Relaxed structures from a DFT study of O on As's site at the extrinsic stacking fault on (111) in GaAs (F-43m)

They can include metastable forms, forms that only their symmetry keeps from distorting, and reference structures, such as a clean host or a free molecule. Many lattices were held, and may come from another functional. Learned potentials proposed many of the starting structures, and made any amorphous part.

A periodic cell with the fault and a point defect at one site (83 As, 84 Ga and 1 O atoms, charge +1), relaxed in r2SCAN:
168
Lattice="12.0318 -6.9465 0 0 13.8931 0 0 0 22.9622" pbc="T T T"
Ga 4.026 0.059 0.046
Ga 2.062 3.461 0.046
As 6.035 -3.461 2.433
As 10.054 -3.459 2.435
As 0.01 0.008 2.421
As 8.032 0.011 2.435
As 10.064 3.487 2.422
As 0.019 6.961 2.433
As 4.023 6.954 2.435
As 8.05 6.976 2.423
As 2.029 10.44 2.435
As 6.048 3.495 2.47
As 4.036 0.093 2.551
As 2.097 3.452 2.551
Ga 2.02 -1.129 3.227
Ga 10.042 -1.141 3.24
Ga 0.03 2.317 3.226
Ga 8.066 2.336 3.231
Ga 6.053 5.821 3.231
Ga 10.039 5.799 3.24
Ga 4.031 9.271 3.24
Ga 8.042 -4.61 3.252
Ga 6.024 -1.152 3.253
Ga 2.012 5.797 3.253
Ga 0.026 9.274 3.252
Ga 4.138 2.392 3.555
O 4.414 2.551 5.554
As 7.976 -4.595 5.709
As 11.985 -4.605 5.69
As 10.024 -1.162 5.697
As 5.951 -1.038 5.699
As 8.01 2.345 5.678
As 2.074 5.677 5.699
As 6.034 5.768 5.678
As 10.042 5.8 5.698
As 0.006 9.209 5.709
As 4.004 9.266 5.697
As 2.002 12.686 5.69
Ga 5.851 1.386 6.367
Ga 4.124 4.377 6.367
Ga 7.981 -2.247 6.537
Ga 9.996 1.141 6.537
Ga 8.045 4.647 6.514
Ga 12.008 4.582 6.549
Ga 2.042 8.039 6.537
Ga 5.984 8.09 6.537
Ga 9.97 8.111 6.549
Ga 4.026 -2.315 6.552
Ga 0.006 4.648 6.552
Ga 1.629 0.943 6.693
As 5.948 1.195 8.88
As 4.006 4.557 8.88
As 7.994 -2.311 8.998
As 12.009 -2.317 9.008
As 9.993 1.15 8.998
As 8.02 4.633 8.98
As 12.012 4.61 9.01
As 1.993 8.083 8.998
As 5.991 8.083 8.998
As 9.996 8.101 9.01
As 3.996 11.562 9.008
As 1.977 1.144 9.065
Ga 11.982 -4.621 9.846
Ga 9.998 -1.159 9.829
Ga 5.99 -1.128 9.778
Ga 4.018 2.322 9.845
Ga 7.974 2.316 9.779
Ga 12.01 2.289 9.824
Ga 2.016 5.755 9.778
Ga 5.99 5.751 9.779
Ga 10.012 5.783 9.833
Ga 3.994 9.241 9.829
Ga 7.985 9.26 9.824
Ga 1.987 12.691 9.846
As 6.005 -1.14 12.243
As 7.992 2.306 12.243
As 2.013 5.774 12.242
As 5.991 5.773 12.242
As 12.013 -4.636 12.29
As 10.013 -1.163 12.277
As 3.989 2.306 12.284
As 12.018 2.303 12.273
As 10.011 5.782 12.279
As 3.997 9.257 12.277
As 8.001 9.26 12.273
As 1.99 12.726 12.29
Ga 5.999 -3.461 13.083
Ga 10.006 -3.476 13.107
Ga 4.002 -0.011 13.103
Ga 8.009 0.001 13.098
Ga 1.989 3.475 13.103
Ga 6.003 3.468 13.095
Ga 10.002 3.459 13.085
Ga 0.001 6.93 13.083
Ga 4.003 6.939 13.098
Ga 7.994 6.937 13.084
Ga 12.014 6.939 13.112
Ga 1.99 10.407 13.107
As 6.01 -3.463 15.557
As 10.022 -3.475 15.574
As 4.009 0 15.571
As 8.021 0 15.571
As 2.003 3.475 15.571
As 6.012 3.473 15.565
As 10.017 3.468 15.558
As 0.004 6.94 15.557
As 8.01 6.945 15.558
As 12.026 6.946 15.579
As 4.008 6.95 15.571
As 2 10.42 15.574
Ga 2.005 -1.156 16.395
Ga 6.015 -1.154 16.395
Ga 10.033 -1.159 16.393
Ga -0.001 2.318 16.395
Ga 4.009 2.317 16.39
Ga 8.016 2.315 16.392
Ga 12.026 2.311 16.381
Ga 2.006 5.79 16.395
Ga 6.011 5.788 16.392
Ga 10.015 5.785 16.384
Ga 4.011 9.272 16.393
Ga 8.012 9.263 16.381
As 8.023 -4.626 18.839
As 4.017 2.322 18.848
As 10.024 5.79 18.844
As 0.003 9.265 18.839
As 6.024 -1.151 18.853
As 10.046 -1.159 18.856
As 2.013 -1.149 18.853
As 0.009 2.321 18.853
As 8.024 2.319 18.851
As 2.013 5.796 18.853
As 6.018 5.793 18.851
As 4.017 9.283 18.856
Ga 10.031 -5.784 19.652
Ga 4.019 -2.291 19.691
Ga 8.033 -2.311 19.661
Ga 2.017 1.167 19.671
Ga 6.019 1.164 19.67
Ga 10.034 1.16 19.662
Ga 0.023 4.63 19.691
Ga 4.015 4.635 19.67
Ga 8.02 4.633 19.673
Ga 2.013 8.116 19.661
Ga 6.02 8.113 19.662
Ga 0.004 11.583 19.652
As 10.039 -5.777 22.111
As 8.041 -2.307 22.12
As 2.022 1.17 22.139
As 6.03 1.168 22.135
As 10.043 1.163 22.12
As 4.024 4.642 22.135
As 8.025 4.636 22.139
As 2.02 8.121 22.12
As 6.026 8.12 22.12
As 0.014 11.586 22.111
As 4.026 -2.269 22.164
As 0.046 4.625 22.164
Ga 6.032 -3.457 22.937
Ga 10.047 -3.465 22.937
Ga 0.01 0.008 22.923
Ga 8.039 0.007 22.94
Ga 10.045 3.482 22.927
Ga 0.02 6.956 22.937
Ga 4.023 6.962 22.94
Ga 8.035 6.962 22.927
Ga 2.021 10.437 22.937
Ga 6.015 3.475 22.957

A periodic cell with the fault and a point defect at one site (83 As, 84 Ga and 1 O atoms, charge +1), relaxed in r2SCAN:
168
Lattice="12.0318 -6.9465 0 0 13.8931 0 0 0 22.9622" pbc="T T T"
As 4.009 -0.046 2.415
As 8.028 -0.004 2.43
As 1.963 3.498 2.415
As 6.055 3.498 2.415
As 12.022 6.943 2.429
As 4.009 6.957 2.43
As 6.017 -3.466 2.452
As 10.029 -3.478 2.452
As 10.02 3.468 2.452
As 0.006 6.946 2.452
As 8.012 6.946 2.452
As 2.001 10.428 2.452
Ga 4.009 2.317 2.821
Ga 12.024 -4.653 3.274
Ga 8.02 -4.63 3.277
Ga 6.038 -1.151 3.274
Ga 10.03 -1.16 3.261
Ga 8.027 2.293 3.274
Ga 12.03 2.316 3.277
Ga 2.02 5.807 3.274
Ga 5.998 5.807 3.274
Ga 10.02 5.787 3.261
Ga 4.009 9.269 3.261
Ga 1.98 12.742 3.274
As 8.019 -4.631 5.73
As 10.006 -1.147 5.71
As 2.079 -1.046 5.723
As 5.939 -1.046 5.723
As 0.132 2.325 5.723
As 7.885 2.326 5.723
As 12.029 2.316 5.73
As 2.062 5.669 5.723
As 5.955 5.668 5.723
As 10.043 5.8 5.71
As 4.008 9.241 5.71
O 4.009 2.316 6.181
Ga 10.092 -5.773 6.542
Ga 7.973 -2.265 6.542
Ga 12.018 -2.308 6.528
Ga 9.957 1.174 6.542
Ga 8.032 4.639 6.529
Ga 2.023 8.039 6.542
Ga 5.994 8.039 6.542
Ga 0.045 11.629 6.542
Ga 4.009 11.564 6.528
Ga 2.287 1.322 6.567
Ga 5.731 1.322 6.567
Ga 4.009 4.305 6.567
As 10.038 -5.782 9.004
As 8.005 -2.306 9.004
As 12.017 -2.308 8.996
As 2.044 1.182 9.02
As 5.971 1.182 9.02
As 10.009 1.165 9.004
As 4.008 4.584 9.02
As 8.03 4.638 8.996
As 2.004 8.089 9.004
As 6.012 8.089 9.004
As 0.01 11.587 9.004
As 4.008 11.565 8.996
Ga 2.017 -1.154 9.819
Ga 5.998 -1.154 9.819
Ga 10.013 -1.152 9.825
Ga 0.007 2.327 9.819
Ga 8.008 2.327 9.819
Ga 12.028 2.316 9.812
Ga 1.997 5.775 9.819
Ga 6.017 5.774 9.819
Ga 10.034 5.795 9.825
Ga 4.007 9.251 9.825
Ga 8.018 9.262 9.812
Ga 4.007 2.316 9.931
As 8.019 -4.63 12.266
As 2.006 -1.151 12.273
As 6.011 -1.151 12.273
As 10.022 -1.155 12.275
As 0.004 2.317 12.273
As 8.012 2.317 12.273
As 12.029 2.317 12.266
As 2.006 5.785 12.273
As 6.01 5.785 12.273
As 10.026 5.791 12.275
As 4.008 9.261 12.275
As 4.008 2.317 12.352
Ga 12.03 -6.944 13.1
Ga 6.014 -3.47 13.091
Ga 10.024 -3.474 13.091
Ga 4.008 -0.011 13.123
Ga 8.017 0.002 13.1
Ga 1.992 3.48 13.123
Ga 6.023 3.48 13.123
Ga 10.023 3.473 13.091
Ga -0.001 6.948 13.091
Ga 4.008 6.946 13.1
Ga 8.016 6.948 13.091
Ga 2.001 10.423 13.091
As 6.014 -3.472 15.563
As 10.024 -3.471 15.563
As -0.001 0.003 15.57
As 4.009 -0.004 15.586
As 8.018 0.003 15.57
As 12.03 0.003 15.563
As 1.998 3.479 15.586
As 6.02 3.479 15.586
As 10.026 3.476 15.563
As 4.009 6.947 15.57
As 8.02 6.95 15.563
As 2.003 10.421 15.563
Ga 8.019 -4.629 16.383
Ga 12.024 -4.629 16.392
Ga 6.018 -1.161 16.392
Ga 10.026 -1.156 16.383
Ga 4.009 2.318 16.388
Ga 8.026 2.318 16.392
Ga 12.03 2.318 16.383
Ga 2.001 5.797 16.392
Ga 6.017 5.797 16.392
Ga 10.025 5.791 16.383
Ga 4.009 9.265 16.383
Ga 2 12.733 16.392
As 8.019 -4.629 18.842
As 12.024 -4.629 18.848
As 6.018 -1.161 18.848
As 10.024 -1.155 18.843
As 4.009 2.318 18.844
As 8.026 2.317 18.848
As 12.03 2.318 18.842
As 2.001 5.797 18.848
As 6.017 5.797 18.848
As 10.026 5.792 18.843
As 4.009 9.263 18.843
As 2 12.732 18.848
Ga 2.001 1.159 19.647
Ga 6.018 1.158 19.647
Ga 4.009 4.637 19.647
Ga 4.009 -2.315 19.657
Ga 8.024 -2.317 19.664
Ga 12.028 -2.312 19.657
Ga 10.03 1.159 19.664
Ga 8.022 4.635 19.657
Ga 12.026 4.63 19.664
Ga 2.003 8.112 19.664
Ga 6.016 8.112 19.664
Ga 10.02 8.105 19.664
As 8.026 -2.318 22.126
As 12.02 -2.308 22.121
As 1.996 1.155 22.107
As 6.022 1.155 22.107
As 10.032 1.156 22.126
As 4.009 4.642 22.107
As 8.03 4.638 22.121
As 12.025 4.628 22.126
As 2.003 8.113 22.126
As 6.015 8.113 22.126
As 10.018 8.103 22.126
As 4.009 11.568 22.121
Ga 4.01 -0.001 22.89
Ga 8.027 -0.002 22.933
Ga 2.001 3.477 22.89
Ga 6.018 3.477 22.889
Ga 12.023 6.944 22.933
Ga 4.01 6.957 22.933
Ga 6.021 -3.466 22.952
Ga 10.027 -3.479 22.952
Ga 10.024 3.467 22.952
Ga 0.007 6.951 22.952
Ga 8.012 6.951 22.952
Ga 1.998 10.427 22.952

A periodic cell with the fault and a point defect at one site (83 As, 84 Ga and 1 O atoms, charge +1), relaxed in r2SCAN:
168
Lattice="12.0318 -6.9465 0 0 13.8931 0 0 0 22.9622" pbc="T T T"
As 10.086 -3.592 2.442
As 6.001 -3.465 2.435
As 3.879 0.008 2.441
As 8.022 0 2.446
As 1.948 3.354 2.441
As 6.033 3.481 2.434
As 10.101 3.583 2.442
As 0.001 6.928 2.435
As 4.012 6.946 2.446
As 8.154 6.954 2.442
As 1.933 10.53 2.442
O -0.001 0.001 2.906
Ga 8.015 -4.627 3.247
Ga 4.02 2.319 3.247
Ga 0.002 9.253 3.247
Ga 10.046 -1.221 3.254
Ga 5.953 -1.142 3.254
Ga 1.724 -0.995 3.276
Ga 0.001 1.991 3.277
Ga 8.069 2.363 3.254
Ga 1.989 5.725 3.254
Ga 6.082 5.804 3.254
Ga 10.309 5.951 3.277
Ga 3.966 9.309 3.254
As 8.027 -4.634 5.703
As 6.008 -1.15 5.701
As 10.025 -1.17 5.702
As 1.968 -1.136 5.715
As 0.001 2.271 5.716
As 4.008 2.313 5.703
As 8.034 2.318 5.702
As 2.01 5.777 5.701
As 6.025 5.797 5.702
As 10.065 5.81 5.715
As 0.001 9.266 5.703
As 4 9.265 5.701
Ga 4 -2.309 6.503
Ga 8.015 -2.321 6.526
Ga 6.017 1.167 6.525
Ga 10.037 1.153 6.525
Ga 0.002 4.617 6.504
Ga 4.02 4.625 6.525
Ga 8.035 4.637 6.504
Ga 1.998 8.1 6.525
Ga 6.018 8.113 6.526
Ga 10.023 -5.787 6.572
Ga 2.011 1.16 6.571
Ga 0.001 11.572 6.571
As 10.023 -5.787 9.027
As 4.001 -2.31 8.979
As 8.016 -2.315 8.993
As 2.01 1.16 9.026
As 6.02 1.162 8.993
As 10.029 1.152 8.993
As 0.001 4.619 8.979
As 4.017 4.632 8.993
As 8.032 4.636 8.979
As 2.004 8.099 8.993
As 6.013 8.108 8.993
As 0 11.572 9.026
Ga 8.012 -4.626 9.824
Ga 2.008 -1.16 9.83
Ga 6.01 -1.156 9.807
Ga 10.028 -1.165 9.807
Ga 0 2.318 9.831
Ga 4.02 2.32 9.823
Ga 8.026 2.319 9.807
Ga 2.004 5.782 9.807
Ga 6.022 5.79 9.807
Ga 10.024 5.787 9.831
Ga 0 9.25 9.823
Ga 4.006 9.266 9.807
As 8.017 -4.629 12.274
As 2.009 -1.16 12.279
As 6.014 -1.158 12.262
As 10.028 -1.16 12.263
As 0 2.319 12.28
As 4.015 2.318 12.274
As 8.023 2.317 12.262
As 2.004 5.787 12.263
As 6.018 5.788 12.262
As 10.024 5.787 12.28
As 0.001 9.257 12.274
As 4.01 9.264 12.262
Ga 6.012 -3.471 13.091
Ga 10.023 -3.471 13.092
Ga 0 0 13.09
Ga 4.015 0.001 13.092
Ga 8.021 0 13.082
Ga 2.009 3.475 13.092
Ga 6.02 3.475 13.091
Ga 10.026 3.468 13.092
Ga 0 6.941 13.091
Ga 4.011 6.946 13.082
Ga 8.017 6.948 13.092
Ga 2.006 10.415 13.092
As 6.013 -3.471 15.564
As 10.023 -3.469 15.564
As 0 0 15.561
As 4.016 0.001 15.564
As 8.022 0 15.557
As 2.009 3.477 15.564
As 6.02 3.475 15.564
As 10.025 3.468 15.564
As 0 6.942 15.564
As 4.011 6.946 15.557
As 8.017 6.948 15.564
As 2.007 10.415 15.564
Ga 8.019 -4.629 16.377
Ga 2.009 -1.159 16.366
Ga 6.021 -1.157 16.384
Ga 10.024 -1.154 16.384
Ga 0.001 2.319 16.366
Ga 4.014 2.317 16.376
Ga 8.02 2.312 16.383
Ga 2.009 5.792 16.384
Ga 6.012 5.79 16.384
Ga 10.024 5.787 16.366
Ga 0.001 9.259 16.377
Ga 4.013 9.258 16.384
As 8.011 -4.625 18.839
As 2.014 -1.163 18.826
As 6.023 -1.16 18.844
As 10.025 -1.152 18.844
As 0 2.325 18.826
As 4.022 2.321 18.839
As 8.017 2.311 18.844
As 2.007 5.795 18.844
As 6.01 5.787 18.844
As 10.019 5.784 18.826
As 0 9.25 18.839
As 4.016 9.257 18.845
Ga 10.024 -5.787 19.607
Ga 2.009 1.16 19.607
Ga 0.001 11.574 19.607
Ga 4.019 -2.32 19.652
Ga 8.029 -2.313 19.67
Ga 6.015 1.15 19.67
Ga 10.022 1.162 19.67
Ga 0.001 4.64 19.652
Ga 4.004 4.633 19.67
Ga 8.014 4.626 19.652
Ga 2.011 8.109 19.67
Ga 6.018 8.097 19.67
As 9.986 -5.765 22.095
As 4.021 -2.321 22.111
As 8.029 -2.318 22.132
As 2.047 1.181 22.095
As 6.012 1.152 22.132
As 10.025 1.164 22.132
As 0.001 4.641 22.111
As 4.005 4.629 22.132
As 8.013 4.625 22.111
As 2.008 8.111 22.132
As 6.022 8.098 22.132
As 0.001 11.529 22.095
Ga 0.001 0 22.497
Ga 6.023 -3.477 22.945
Ga 6.011 3.469 22.945
Ga 0.001 6.954 22.945
Ga 10.044 -3.455 22.955
Ga 4.019 -0.024 22.955
Ga 8.022 0 22.956
Ga 1.99 3.491 22.955
Ga 10.004 3.478 22.955
Ga 4.012 6.946 22.956
Ga 8.015 6.923 22.955
Ga 2.03 10.425 22.955

A periodic cell with the fault and a point defect at one site (83 As, 84 Ga and 1 O atoms, charge +1), relaxed in r2SCAN:
168
Lattice="12.0318 -6.9465 0 0 13.8931 0 0 0 22.9622" pbc="T T T"
Ga 0.127 0.07 0.279
O 0.399 0.228 2.278
As 10.099 -3.589 2.425
As 8.028 -0.056 2.43
As 3.996 0.025 2.408
As 12.028 -0.004 2.427
As 2.022 3.443 2.408
As 10.025 3.415 2.417
As 6.028 3.476 2.429
As 3.968 6.975 2.43
As 7.972 6.969 2.417
As 6.013 10.413 2.426
As 1.945 10.536 2.425
Ga 1.836 -0.934 3.094
Ga 0.112 2.053 3.094
Ga 4.031 2.324 3.247
Ga 8.031 -4.613 3.268
Ga 5.987 -1.173 3.254
Ga 10.059 -1.228 3.254
Ga 7.996 2.261 3.268
Ga 1.981 5.766 3.255
Ga 5.959 5.789 3.269
Ga 0.024 9.256 3.268
Ga 3.969 9.32 3.254
Ga 9.65 5.568 3.405
As 1.931 -1.116 5.594
As 0.002 2.225 5.594
As 5.993 -1.164 5.701
As 10.012 -1.185 5.701
As 3.996 2.303 5.703
As 8.008 2.289 5.716
As 12.021 2.296 5.711
As 1.991 5.766 5.701
As 5.989 5.784 5.716
As 3.983 9.258 5.701
As 8.002 9.256 5.711
As 10.012 5.776 5.761
Ga 10.016 -5.771 6.525
Ga 12.019 -2.376 6.465
Ga 7.998 -2.323 6.537
Ga 1.99 1.145 6.54
Ga 5.992 1.145 6.541
Ga 10.02 1.133 6.538
Ga 3.991 4.61 6.542
Ga 1.991 8.083 6.538
Ga 5.994 8.105 6.538
Ga 0.014 11.554 6.525
Ga 3.955 11.592 6.465
Ga 7.97 4.598 6.554
As 8.007 -2.32 9.001
As 12.023 -2.35 8.953
As 6.007 1.15 9.006
As 10.023 1.143 9.002
As 1.999 1.15 9.002
As 4.002 4.622 9.006
As 8.011 4.622 9.013
As 12.029 4.626 8.992
As 1.997 8.089 9.002
As 6.004 8.103 9.002
As 10.023 8.1 8.992
As 3.98 11.582 8.953
Ga 12.027 -4.642 9.825
Ga 5.991 -1.17 9.812
Ga 10.029 -1.179 9.809
Ga 4.004 2.308 9.828
Ga 8.016 2.299 9.828
Ga 12.027 2.307 9.819
Ga 1.985 5.768 9.812
Ga 6.002 5.787 9.829
Ga 10.023 5.783 9.816
Ga 3.996 9.27 9.809
Ga 8.014 9.257 9.819
Ga 1.997 12.731 9.825
As 6.008 -1.168 12.269
As 10.034 -1.165 12.267
As 0 2.312 12.277
As 4.008 2.31 12.28
As 8.022 2.312 12.279
As 1.995 5.782 12.27
As 6.016 5.786 12.28
As 10.028 5.786 12.27
As 0.001 9.262 12.273
As 4.01 9.267 12.268
As 8.025 9.258 12.272
As 2.005 12.732 12.277
Ga 10.028 -3.477 13.102
Ga 4.01 -0.005 13.105
Ga 8.021 -0.01 13.086
Ga 12.03 0.003 13.105
Ga 2.004 3.47 13.105
Ga 6.013 3.468 13.102
Ga 10.03 3.472 13.1
Ga 4.005 6.947 13.086
Ga 8.025 6.945 13.101
Ga 2.005 10.418 13.103
Ga 6.021 10.412 13.105
Ga 0.001 13.89 13.099
As 6.037 -3.48 15.581
As 10.038 -3.47 15.575
As 0.009 0.002 15.572
As 4.017 -0.002 15.577
As 8.029 -0.002 15.559
As 2.01 3.476 15.577
As 6.018 3.472 15.573
As 10.036 3.48 15.574
As 4.016 6.95 15.56
As 8.035 6.948 15.574
As 0.007 6.964 15.581
As 2.016 10.423 15.576
Ga 8.048 -4.637 16.416
Ga 2.011 -1.156 16.397
Ga 6.028 -1.16 16.388
Ga 10.037 -1.151 16.388
Ga 0.007 2.315 16.396
Ga 4.013 2.314 16.4
Ga 8.03 2.315 16.379
Ga 2.012 5.796 16.388
Ga 6.023 5.792 16.38
Ga 10.041 5.794 16.398
Ga 0.01 9.284 16.416
Ga 4.024 9.263 16.389
As 6.036 -1.158 18.846
As 10.044 -1.147 18.846
As 8.039 2.319 18.837
As 2.019 5.801 18.846
As 6.031 5.797 18.837
As 4.032 9.267 18.847
As 8.07 -4.642 18.889
As 2.021 -1.152 18.861
As 0.016 2.321 18.861
As 4.017 2.316 18.864
As 10.045 5.796 18.865
As 0.018 9.304 18.889
Ga 8.033 4.634 19.649
Ga 10.085 -5.806 19.733
Ga 4.031 -2.312 19.665
Ga 8.044 -2.312 19.663
Ga 2.007 1.155 19.682
Ga 6.036 1.161 19.652
Ga 10.046 1.17 19.662
Ga 0.016 4.642 19.665
Ga 4.027 4.642 19.652
Ga 2.023 8.117 19.663
Ga 6.039 8.11 19.662
Ga 0.017 11.632 19.733
As 4.023 -2.308 22.123
As 8.042 -2.307 22.121
As 6.053 1.167 22.11
As 10.054 1.172 22.122
As 0.016 4.633 22.123
As 8.031 4.633 22.11
As 4.04 4.653 22.11
As 2.026 8.113 22.121
As 6.045 8.115 22.122
As 10.118 -5.815 22.238
As 2.039 1.174 22.158
As 0.026 11.665 22.238
Ga 6.033 -3.46 22.93
Ga 10.036 -3.471 22.94
Ga 4.055 0.016 22.922
Ga 8.049 0.007 22.936
Ga 2.044 3.499 22.922
Ga 6.029 3.477 22.931
Ga 10.042 3.496 22.915
Ga 0.023 6.949 22.931
Ga 8.051 6.943 22.915
Ga 4.034 6.962 22.936
Ga 2.015 10.422 22.941

A periodic cell with the fault and a point defect at one site (83 As, 84 Ga and 1 O atoms, charge +1), relaxed in r2SCAN:
168
Lattice="12.0318 -6.9465 0 0 13.8931 0 0 0 22.9622" pbc="T T T"
Ga 0.001 13.745 0.281
O 0.001 13.427 2.279
As 6.019 -3.469 2.43
As 9.98 -3.444 2.421
As 3.878 -0.008 2.429
As 7.973 0.021 2.434
As 2.053 3.502 2.421
As 6.015 3.477 2.43
As 10.059 3.471 2.412
As 0.001 6.933 2.433
As 8.156 6.938 2.429
As 4.061 6.967 2.434
As 1.975 10.417 2.411
Ga 10.308 5.82 3.097
Ga 1.726 12.767 3.097
Ga 5.943 -1.152 3.258
Ga 9.995 -1.11 3.272
Ga 4.025 2.296 3.272
Ga 8.026 2.347 3.259
Ga 2.038 5.836 3.272
Ga 6.091 5.794 3.259
Ga 0.001 9.239 3.251
Ga 8.009 9.243 3.272
Ga 4.008 9.293 3.259
Ga 0.001 2.751 3.409
As 10.104 5.831 5.598
As 1.929 12.777 5.598
As 8.014 -4.613 5.715
As 6.003 -1.133 5.705
As 10.014 -1.134 5.72
As 4.019 2.334 5.715
As 8.031 2.337 5.705
As 2.019 5.813 5.72
As 6.031 5.814 5.705
As 0.001 9.279 5.707
As 4.002 9.284 5.705
As 0.001 2.333 5.764
Ga 3.969 -2.275 6.469
Ga 8.007 -2.298 6.542
Ga 2.031 1.156 6.529
Ga 6.025 1.181 6.542
Ga 10.032 1.184 6.545
Ga 4.026 4.649 6.542
Ga 8.065 4.671 6.469
Ga 2.002 8.131 6.545
Ga 6.009 8.127 6.542
Ga 10.004 8.103 6.529
Ga 0.001 11.596 6.544
Ga 0.001 4.691 6.558
As 10.026 -5.785 8.996
As 3.989 -2.292 8.957
As 8.014 -2.306 9.007
As 2.006 1.161 8.996
As 6.022 1.172 9.005
As 10.027 1.168 9.01
As 0 4.643 9.017
As 4.019 4.641 9.007
As 8.044 4.654 8.957
As 2.005 8.115 9.01
As 6.01 8.118 9.006
As 0 11.586 9.006
Ga 8.019 -4.624 9.823
Ga 2.001 -1.151 9.829
Ga 5.999 -1.15 9.813
Ga 10.018 -1.147 9.833
Ga 0 2.319 9.82
Ga 4.013 2.322 9.823
Ga 8.026 2.342 9.816
Ga 2.014 5.799 9.833
Ga 6.033 5.796 9.813
Ga 10.03 5.796 9.829
Ga 0 9.27 9.832
Ga 4.006 9.288 9.816
As 8.024 -4.632 12.277
As 2.006 -1.156 12.281
As 6.009 -1.161 12.271
As 10.027 -1.157 12.284
As 0.001 2.315 12.274
As 4.009 2.314 12.277
As 8.019 2.327 12.273
As 2.006 5.789 12.284
As 6.024 5.786 12.272
As 10.027 5.79 12.281
As 0.001 9.267 12.284
As 4.013 9.273 12.273
Ga 6.022 -3.475 13.109
Ga 10.027 -3.477 13.105
Ga 0 0 13.103
Ga 4.01 0 13.106
Ga 8.015 0.004 13.09
Ga 2.005 3.47 13.105
Ga 6.01 3.472 13.109
Ga 10.026 3.475 13.109
Ga 8.023 6.946 13.107
Ga 0 6.951 13.106
Ga 4.017 6.951 13.09
Ga 2.006 10.422 13.109
As 10.03 -3.486 15.579
As 4.011 -0.011 15.579
As 8.019 -0.006 15.564
As 2.003 3.461 15.579
As 6.002 3.458 15.585
As 10.025 3.468 15.581
As 0.001 6.945 15.578
As 4.014 6.94 15.564
As 8.022 6.935 15.58
As 2.008 10.415 15.581
As 6.031 10.405 15.585
As 0.001 13.884 15.576
Ga 6.021 -1.17 16.393
Ga 10.025 -1.166 16.384
Ga 0.001 2.301 16.402
Ga 3.996 2.296 16.42
Ga 8.017 2.306 16.391
Ga 2.008 5.781 16.384
Ga 6.013 5.777 16.393
Ga 10.029 5.784 16.4
Ga 8.038 9.242 16.42
Ga 0.001 9.261 16.403
Ga 4.016 9.253 16.392
Ga 2.005 12.73 16.4
As 10.025 -1.176 18.841
As 8.015 2.297 18.849
As 2.008 5.771 18.841
As 4.018 9.244 18.849
As 6.021 -1.179 18.851
As 0.001 2.294 18.869
As 3.981 2.278 18.892
As 6.012 5.767 18.851
As 10.027 5.771 18.864
As 8.052 9.225 18.893
As 0.001 9.255 18.867
As 2.006 12.718 18.864
Ga 8.026 -2.339 19.666
Ga 1.965 1.115 19.737
Ga 6.012 1.136 19.667
Ga 10.024 1.138 19.656
Ga 0.001 4.619 19.653
Ga 4.007 4.608 19.666
Ga 8.017 4.611 19.669
Ga 2.01 8.084 19.656
Ga 6.022 8.082 19.667
Ga 10.069 8.062 19.737
Ga 0.001 11.577 19.684
Ga 4.016 11.557 19.668
As 8.025 -2.347 22.126
As 6.017 1.134 22.125
As 10.02 1.119 22.113
As 0.001 4.619 22.114
As 4.009 4.599 22.126
As 8.025 4.615 22.126
As 2.014 8.066 22.114
As 6.017 8.081 22.125
As 4.009 11.561 22.126
As 1.941 1.089 22.242
As 10.093 8.036 22.242
As 0.001 11.538 22.16
Ga 10.043 -3.499 22.919
Ga 4.012 -0.011 22.945
Ga 8.018 -0.029 22.94
Ga 1.991 3.447 22.919
Ga 10.022 3.425 22.925
Ga 6.023 3.451 22.934
Ga 0.001 6.932 22.935
Ga 4.016 6.918 22.94
Ga 8.022 6.935 22.945
Ga 2.012 10.372 22.925
Ga 6.011 10.398 22.934
